Relaxed crystal structures

YAu3O6 (R-3m), relaxed in r2SCAN:
{"group": "R-3m", "cell": {"a": 6.645, "c": 13.214}, "sites": [["Y", "3a", 0, 0, 0], ["Au", "9e", 0.5, 0, 0], ["O", "18h", 0.1487, 0.8513, 0.604]]}

YAu3O6 (I41/a), relaxed in r2SCAN:
{"group": "I4_1/a", "origin": 2, "cell": {"a": 5.981, "c": 30.309}, "sites": [["Y", "8e", 0, 0.25, 0.4524], ["Au", "8c", 0, 0, 0], ["Au", "16f", 0.0147, -0.0025, 0.3334], ["O", "16f", 0.3026, 0.9214, 0.025], ["O", "16f", 0.3, 0.8787, 0.3581], ["O", "16f", 0.2795, 0.9253, 0.6941]]}

YAu3O6 (C2/c), relaxed in r2SCAN:
{"group": "C2/c", "cell": {"a": 8.466, "b": 9.979, "c": 13.427, "beta": 107.87}, "sites": [["Y", "8f", 0.1652, 0.6244, 0.5886], ["Au", "4a", 0, 0, 0], ["Au", "8f", 0.6761, 0.0031, 0.3319], ["Au", "4d", 0.25, 0.25, 0.5], ["Au", "8f", 0.4299, 0.252, 0.3374], ["O", "8f", 0.3193, 0.0728, 0.306], ["O", "8f", 0.9441, 0.0764, 0.6219], ["O", "8f", 0.6351, 0.0707, 0.9648], ["O", "8f", 0.3434, 0.176, 0.0935], ["O", "8f", 0.0148, 0.1856, 0.4465], ["O", "8f", 0.7086, 0.1678, 0.7638]]}

YAu3O6 (R-3), relaxed in r2SCAN:
{"group": "R-3", "cell": {"a": 10.587, "c": 3.984}, "sites": [["Y", "3a", 0, 0, 0], ["Au", "9e", 0.5, 0, 0], ["O", "18f", 0.1703, 0.2078, 0.7136]]}

YAu3O6 (P2/m), relaxed in r2SCAN:
{"group": "P2/m", "cell": {"a": 3.96, "b": 5.575, "c": 6.755, "beta": 106.87}, "sites": [["Y", "1d", 0.5, 0, 0], ["Au", "1c", 0, 0, 0.5], ["Au", "2n", 0.8842, 0.5, 0.187], ["O", "2i", 0, 0.2444, 0], ["O", "4o", 0.6851, 0.2333, 0.3098]]}

YAu3O6 (P-1), relaxed in r2SCAN:
{"group": "P-1", "cell": {"a": 6.041, "b": 6.614, "c": 15.741, "alpha": 82.73, "beta": 90.99, "gamma": 61.61}, "sites": [["Y", "2i", 0.8084, 0.8252, 0.2001], ["Y", "2i", 0.1722, 0.1701, 0.5421], ["Au", "1a", 0, 0, 0], ["Au", "2i", 0.3178, 0.3225, 0.3344], ["Au", "1d", 0.5, 0, 0], ["Au", "2i", 0.8246, 0.3227, 0.3399], ["Au", "1c", 0, 0.5, 0], ["Au", "2i", 0.3275, 0.8194, 0.3379], ["Au", "1h", 0.5, 0.5, 0.5], ["Au", "2i", 0.1223, 0.1549, 0.1731], ["O", "2i", 0.0862, 0.9059, 0.127], ["O", "2i", 0.4772, 0.2123, 0.4589], ["O", "2i", 0.865, 0.5789, 0.7816], ["O", "2i", 0.2351, 0.2861, 0.9265], ["O", "2i", 0.5915, 0.6218, 0.2673], ["O", "2i", 0.9327, 0.9793, 0.5847], ["O", "2i", 0.8162, 0.3264, 0.0156], ["O", "2i", 0.105, 0.666, 0.3411], ["O", "2i", 0.4589, 0.0209, 0.6693], ["O", "2i", 0.4412, 0.0944, 0.1184], ["O", "2i", 0.8375, 0.4641, 0.447], ["O", "2i", 0.165, 0.8327, 0.761]]}

YAu3O6 (C2/m), relaxed in r2SCAN:
{"group": "C2/m", "cell": {"a": 12.578, "b": 6.866, "c": 4.109, "beta": 127.38}, "sites": [["Y", "2a", 0, 0, 0], ["Au", "2b", 0, 0.5, 0], ["Au", "4e", 0.25, 0.25, 0], ["O", "4i", 0.8522, 0, 0.2662], ["O", "8j", 0.1172, 0.2776, 0.1062]]}

YAu3O6 (Pmmn), relaxed in r2SCAN:
{"group": "Pmmn", "origin": 2, "cell": {"a": 10.303, "b": 6.731, "c": 4.075}, "sites": [["Y", "2a", 0.25, 0.25, 0.5629], ["Au", "2b", 0.25, 0.75, 0.6603], ["Au", "4c", 0, 0, 0], ["O", "4f", 0.106, 0.25, 0.0873], ["O", "8g", 0.1234, 0.9691, 0.6301]]}

YAu3O6 (C2/c), relaxed in r2SCAN:
{"group": "C2/c", "cell": {"a": 11.79, "b": 6.943, "c": 7.129, "beta": 105.91}, "sites": [["Y", "4e", 0, 0.856, 0.25], ["Au", "4e", 0, 0.3642, 0.25], ["Au", "8f", 0.2469, 0.118, 0.2396], ["O", "8f", 0.9301, 0.1497, 0.3753], ["O", "8f", 0.9196, 0.5822, 0.3485], ["O", "8f", 0.202, 0.8722, 0.338]]}

YAu3O6 (C2/m), relaxed in r2SCAN:
{"group": "C2/m", "cell": {"a": 6.742, "b": 10.103, "c": 3.968, "beta": 94.99}, "sites": [["Y", "2a", 0, 0, 0], ["Au", "2b", 0, 0.5, 0], ["Au", "4f", 0.25, 0.25, 0.5], ["O", "4h", 0, 0.1403, 0.5], ["O", "8j", 0.2896, 0.1273, 0.1111]]}

LaAu3O6 (Pmmn), relaxed in r2SCAN:
{"group": "Pmmn", "origin": 2, "cell": {"a": 10.391, "b": 6.896, "c": 4.258}, "sites": [["La", "2a", 0.25, 0.25, 0.5436], ["Au", "2b", 0.25, 0.75, 0.677], ["Au", "4c", 0, 0, 0], ["O", "4f", 0.099, 0.25, 0.0681], ["O", "8g", 0.121, 0.96, 0.6452]]}

YAu3O6 (Pmmn), relaxed in r2SCAN+rVV10:
{"group": "Pmmn", "origin": 2, "cell": {"a": 10.269, "b": 6.726, "c": 4.022}, "sites": [["Y", "2a", 0.25, 0.25, 0.5642], ["Au", "2b", 0.25, 0.75, 0.6556], ["Au", "4c", 0, 0, 0], ["O", "4f", 0.1066, 0.25, 0.0856], ["O", "8g", 0.1229, 0.9685, 0.6244]]}

YAu3O6 (C2/c), relaxed in r2SCAN+rVV10:
{"group": "C2/c", "cell": {"a": 8.402, "b": 9.958, "c": 13.337, "beta": 107.87}, "sites": [["Y", "8f", 0.1653, 0.6245, 0.5884], ["Au", "4a", 0, 0, 0], ["Au", "8f", 0.6756, 0.003, 0.3319], ["Au", "4d", 0.25, 0.25, 0.5], ["Au", "8f", 0.4281, 0.2517, 0.337], ["O", "8f", 0.3166, 0.0724, 0.3061], ["O", "8f", 0.9464, 0.0759, 0.6237], ["O", "8f", 0.6345, 0.0704, 0.9655], ["O", "8f", 0.343, 0.1766, 0.0934], ["O", "8f", 0.0137, 0.1852, 0.4451], ["O", "8f", 0.7045, 0.1692, 0.7638]]}

YAu3O6 (P21/c), relaxed in r2SCAN:
{"group": "P2_1/c", "cell": {"a": 3.7, "b": 11.127, "c": 12.829, "beta": 96.88}, "sites": [["Y", "4e", 0.4299, 0.2487, 0.1184], ["Au", "2a", 0, 0, 0], ["Au", "2c", 0, 0, 0.5], ["Au", "4e", 0.0656, 0.7389, 0.1285], ["Au", "4e", 0.2086, 0.5106, 0.7429], ["O", "4e", -0.0006, 0.1581, 0.237], ["O", "4e", 0.0639, 0.5976, 0.8719], ["O", "4e", 0.1286, 0.6768, 0.4918], ["O", "4e", 0.2955, 0.1396, 0.4616], ["O", "4e", 0.393, 0.0435, 0.113], ["O", "4e", 0.4373, 0.6669, 0.7201]]}

LaAu3O6 (P21/c), relaxed in r2SCAN:
{"group": "P2_1/c", "cell": {"a": 3.903, "b": 11.328, "c": 12.973, "beta": 94.98}, "sites": [["La", "4e", 0.4415, 0.2492, 0.1173], ["Au", "2a", 0, 0, 0], ["Au", "2c", 0, 0, 0.5], ["Au", "4e", 0.0548, 0.7369, 0.1291], ["Au", "4e", 0.1948, 0.5126, 0.7404], ["O", "4e", -0.0016, 0.1524, 0.2392], ["O", "4e", 0.0455, 0.5921, 0.8699], ["O", "4e", 0.11, 0.6746, 0.496], ["O", "4e", 0.2804, 0.1351, 0.455], ["O", "4e", 0.3724, 0.0374, 0.1095], ["O", "4e", 0.4033, 0.6677, 0.7145]]}
